Relaxed crystal structures

GeSi2 (C2221), relaxed in r2SCAN+rVV10:
{"group": "C222_1", "cell": {"a": 5.543, "b": 9.477, "c": 5.142}, "sites": [["Ge", "4b", 0, 0.2294, 0.25], ["Si", "8c", 0.3523, 0.1148, 0.0849]]}

GeSi4 (P41212), relaxed in r2SCAN+rVV10:
{"group": "P4_12_12", "cell": {"a": 8.912, "c": 5.273}, "sites": [["Ge", "4a", 0.2975, 0.2975, 0], ["Si", "8b", 0.3614, 0.066, 0.7947], ["Si", "8b", 0.1495, 0.9763, 0.5815]]}

Ge3Si2 (P41212), relaxed in r2SCAN+rVV10:
{"group": "P4_12_12", "cell": {"a": 9.013, "c": 5.371}, "sites": [["Ge", "4a", 0.2954, 0.2954, 0], ["Si", "8b", 0.3647, 0.0666, 0.8035], ["Ge", "8b", 0.1548, 0.9764, 0.5807]]}

Ge2Si (P42/ncm), relaxed in r2SCAN+rVV10:
{"group": "P4_2/ncm", "origin": 2, "cell": {"a": 5.309, "c": 9.52}, "sites": [["Si", "4b", 0.75, 0.25, 0.75], ["Ge", "8i", 0.0843, 0.0843, 0.1099]]}

Ge15Si8 (Pm-3n), relaxed in r2SCAN+rVV10:
{"group": "Pm-3n", "cell": {"a": 10.419}, "sites": [["Ge", "6c", 0.25, 0, 0.5], ["Si", "16i", 0.185, 0.185, 0.185], ["Ge", "24k", 0, 0.3045, 0.1185]]}

Ge12Si11 (Pm-3n), relaxed in r2SCAN+rVV10:
{"group": "Pm-3n", "cell": {"a": 10.355}, "sites": [["Si", "6c", 0.25, 0, 0.5], ["Si", "16i", 0.1849, 0.1849, 0.1849], ["Ge", "24k", 0, 0.3077, 0.1193]]}

Ge2Si3 (P41212), relaxed in r2SCAN+rVV10:
{"group": "P4_12_12", "cell": {"a": 8.953, "c": 5.317}, "sites": [["Si", "4a", 0.2967, 0.2967, 0], ["Si", "8b", 0.3641, 0.0694, 0.8086], ["Ge", "8b", 0.1559, 0.9753, 0.5781]]}

K2CdGeSe4 (I-42m), relaxed in r2SCAN+rVV10:
{"group": "I-42m", "cell": {"a": 7.951, "c": 6.801}, "sites": [["K", "4c", 0, 0.5, 0], ["Cd", "2a", 0, 0, 0], ["Ge", "2b", 0, 0, 0.5], ["Se", "8i", 0.1665, 0.1665, 0.2829]]}
